Relaxed structures: Si0.25Ge0.75/Si on Si(110)

Each layer is strained to the substrate's lattice, and an alloy is one quasirandom cell.

A superlattice of the two layers (Ge48Si80), relaxed in r2SCAN:
128
Lattice="7.682 0 0 0 10.864 0 0 0 31.4014" pbc="T T T"
Ge 0.003 0.026 0.974
Ge 3.838 0.036 0.955
Ge 1.926 4.089 0.98
Ge 5.756 4.094 0.959
Si 0 5.463 0.964
Si 3.842 5.486 1.009
Ge 1.927 9.459 0.964
Ge 5.755 9.464 0.99
Ge 3.843 1.337 2.993
Ge 7.681 1.346 3.003
Ge 1.925 2.771 3.033
Ge 5.758 2.759 2.989
Si 3.846 6.724 3.012
Ge 7.676 6.744 2.972
Ge 1.952 8.128 2.991
Ge 5.729 8.147 3.039
Si 1.949 4.096 5.01
Ge 5.729 4.059 5.031
Ge 0.015 5.432 5.011
Si 3.825 5.451 4.993
Si 5.758 9.449 5.04
Ge 1.923 9.48 5.004
Ge 3.877 10.861 5.012
Ge 7.645 10.857 5.011
Ge 3.864 1.37 7.01
Ge 7.658 1.377 7.007
Ge 1.928 2.779 6.99
Si 5.753 2.755 7.02
Ge 3.866 6.75 7.009
Ge 7.653 6.773 7.034
Ge 1.924 8.151 7.018
Si 5.754 8.161 6.997
Ge 3.846 0.029 9.019
Ge 7.676 0.022 9.021
Ge 1.925 4.113 9.026
Ge 5.755 4.083 9
Si 3.852 5.475 9.037
Si 7.669 5.452 9.014
Ge 1.927 9.484 9.027
Ge 5.754 9.456 9.003
Ge 3.845 1.344 11.042
Ge 7.678 1.348 11.043
Ge 5.759 2.759 11.035
Si 3.848 6.724 11.028
Ge 7.673 6.742 11.01
Ge 1.95 8.122 11.031
Ge 1.924 2.772 11.064
Ge 5.73 8.145 11.058
Si 1.95 4.09 13.048
Si 3.824 5.455 13.011
Ge 1.924 9.475 13.045
Ge 7.646 10.855 13.046
Ge 3.876 -0.001 13.055
Ge 5.728 4.058 13.079
Ge 0.016 5.434 13.051
Si 5.757 9.45 13.059
Ge 1.928 2.772 15.033
Ge 3.866 6.757 15.023
Si 5.754 8.185 15.034
Ge 3.865 1.343 15.077
Ge 7.658 1.354 15.058
Si 5.755 2.75 15.073
Ge 7.654 6.781 15.07
Ge 1.925 8.175 15.081
Si 1.921 4.096 17.017
Si 5.761 4.066 17.012
Si 3.851 5.42 17.009
Si 7.672 5.42 17.028
Si 1.922 9.529 17.035
Si 5.76 9.499 16.988
Si 3.848 10.852 17.035
Si 7.675 10.856 17.019
Si 3.843 1.361 18.934
Si 7.68 1.358 18.927
Si 1.92 2.712 18.917
Si 5.762 2.709 18.928
Si 3.844 6.793 18.916
Si 7.68 6.792 18.93
Si 1.92 8.144 18.927
Si 5.763 8.145 18.913
Si 1.921 4.073 20.836
Si 5.762 4.076 20.839
Si 0.001 5.43 20.844
Si 3.841 5.431 20.836
Si 1.921 9.503 20.845
Si 5.762 9.507 20.833
Si 0.002 10.861 20.843
Si 3.84 10.861 20.845
Si 0.001 1.358 22.759
Si 3.842 1.358 22.76
Si 1.922 2.716 22.757
Si 5.762 2.716 22.756
Si 0.001 6.788 22.762
Si 3.842 6.787 22.759
Si 1.921 8.144 22.761
Si 5.762 8.146 22.753
Si 1.921 4.074 24.677
Si 5.762 4.073 24.675
Si 0 5.431 24.68
Si 3.842 5.432 24.683
Si 1.922 9.505 24.675
Si 5.762 9.504 24.674
Si 0.001 10.861 24.675
Si 3.842 10.861 24.674
Si 0.001 1.354 26.593
Si 3.842 1.354 26.591
Si 1.922 2.711 26.593
Si 5.762 2.71 26.589
Si 0.001 6.793 26.597
Si 3.842 6.792 26.605
Si 1.921 8.148 26.593
Si 5.762 8.149 26.597
Si 1.92 4.077 28.505
Si 5.763 4.076 28.499
Si 0 5.426 28.509
Si 3.842 5.425 28.523
Si 1.921 9.507 28.509
Si 5.763 9.507 28.519
Si 0.001 10.862 28.514
Si 3.841 10.859 28.508
Si 0.001 1.38 30.413
Si 3.841 1.383 30.398
Si 1.922 2.72 30.417
Si 5.761 2.717 30.407
Si 0.001 6.782 30.427
Si 3.841 6.783 30.447
Si 1.921 8.12 30.402
Si 5.762 8.122 30.419
